Relaxed structures: Pm-3m CoAl(100) on Fm-3m TiN(100)

9 cells of CoAl(100) on 8 of TiN(100), with [001] along [001]; the film is strained by +0.2% and +0.2% in the plane and +0.1% along its normal. The learned potential PET-MAD placed the film on the substrate, for up to three pairs of terminations. DFT then relaxed up to 6 Å on each side of the interface, with the rest of the substrate held and the rest of the film rigid, and the same atoms of each slab alone.

The strained slab of Pm-3m CoAl(100) alone (45 Al and 45 Co atoms), relaxed in r2SCAN+rVV10:
90
Lattice="5.9858 5.9858 0 -5.9858 5.9858 0 0 0 25.6" pbc="T T F"
Co -0.489 0.508 6.541
Co -2.49 2.504 6.541
Co 1.503 2.503 6.546
Co -4.482 4.499 6.546
Co -0.49 4.498 6.541
Co 3.497 4.498 6.541
Co -2.491 6.494 6.541
Co 1.503 6.495 6.545
Co -0.489 8.49 6.541
Al -0.491 2.503 7.829
Al -2.488 4.499 7.829
Al 1.503 4.499 7.827
Al -4.482 6.494 7.828
Al -0.491 6.494 7.828
Al 3.498 6.494 7.828
Al -2.488 8.489 7.829
Al 1.503 8.489 7.828
Al -0.491 10.485 7.829
Co -0.492 0.508 9.283
Co -2.487 2.503 9.283
Co 1.503 2.504 9.282
Co -4.482 4.499 9.283
Co -0.492 4.499 9.283
Co 3.499 4.499 9.283
Co -2.487 6.494 9.283
Co 1.503 6.494 9.282
Co -0.492 8.489 9.283
Al -0.492 2.504 10.666
Al -2.487 4.499 10.666
Al 1.503 4.499 10.665
Al -4.482 6.494 10.666
Al -0.492 6.494 10.666
Al 3.499 6.494 10.666
Al -2.487 8.489 10.666
Al 1.503 8.489 10.666
Al -0.492 10.485 10.666
Co -0.492 0.508 12.079
Co -2.487 2.504 12.079
Co 1.503 2.504 12.079
Co -4.482 4.499 12.079
Co -0.492 4.499 12.079
Co 3.499 4.499 12.079
Co -2.487 6.494 12.079
Co 1.503 6.494 12.079
Co -0.492 8.489 12.079
Al -0.492 2.504 13.489
Al -2.487 4.499 13.489
Al 1.503 4.499 13.489
Al -4.482 6.494 13.489
Al -0.492 6.494 13.489
Al 3.499 6.494 13.489
Al -2.487 8.489 13.489
Al 1.503 8.489 13.489
Al -0.492 10.485 13.489
Co -0.491 0.508 14.889
Co -2.486 2.504 14.889
Co 1.504 2.504 14.889
Co -4.481 4.499 14.889
Co -0.491 4.499 14.889
Co 3.5 4.499 14.889
Co -2.486 6.494 14.889
Co 1.504 6.494 14.889
Co -0.491 8.489 14.889
Al -0.492 2.503 16.279
Al -2.487 4.498 16.279
Al 1.503 4.498 16.279
Al -4.483 6.493 16.279
Al -0.492 6.493 16.279
Al 3.498 6.493 16.279
Al -2.487 8.488 16.279
Al 1.503 8.488 16.279
Al -0.492 10.484 16.279
Co -0.492 0.507 17.732
Co -2.488 2.502 17.732
Co 1.503 2.502 17.732
Co -4.483 4.497 17.732
Co -0.492 4.497 17.732
Co 3.498 4.497 17.732
Co -2.488 6.493 17.732
Co 1.503 6.493 17.732
Co -0.492 8.488 17.732
Al -0.494 2.503 19.052
Al -2.489 4.498 19.052
Al 1.502 4.498 19.052
Al -4.484 6.494 19.052
Al -0.494 6.494 19.052
Al 3.497 6.494 19.052
Al -2.489 8.489 19.052
Al 1.502 8.489 19.052
Al -0.494 10.484 19.052
